Relaxed crystal structures

Tl2InAlTe4 (I-42m), relaxed in r2SCAN+rVV10:
{"group": "I-42m", "cell": {"a": 8.525, "c": 7.034}, "sites": [["In", "2a", 0, 0, 0], ["Al", "2b", 0, 0, 0.5], ["Tl", "4c", 0, 0.5, 0], ["Te", "8i", 0.1735, 0.1735, 0.2675]]}

YZnInTe3 (Cmcm), relaxed in r2SCAN+rVV10:
{"group": "Cmcm", "cell": {"a": 4.311, "b": 15.001, "c": 11.441}, "sites": [["Y", "4a", 0, 0, 0], ["Zn", "4c", 0, 0.4653, 0.25], ["In", "4c", 0, 0.7566, 0.25], ["Te", "8f", 0, 0.3618, 0.0628], ["Te", "4c", 0, 0.076, 0.25]]}

TlInAl2Te4 (I422), relaxed in r2SCAN+rVV10:
{"group": "I422", "cell": {"a": 8.509, "c": 6.772}, "sites": [["Tl", "2a", 0, 0, 0], ["In", "2b", 0, 0, 0.5], ["Al", "4c", 0, 0.5, 0], ["Te", "8j", 0.1685, 0.6685, 0.25]]}
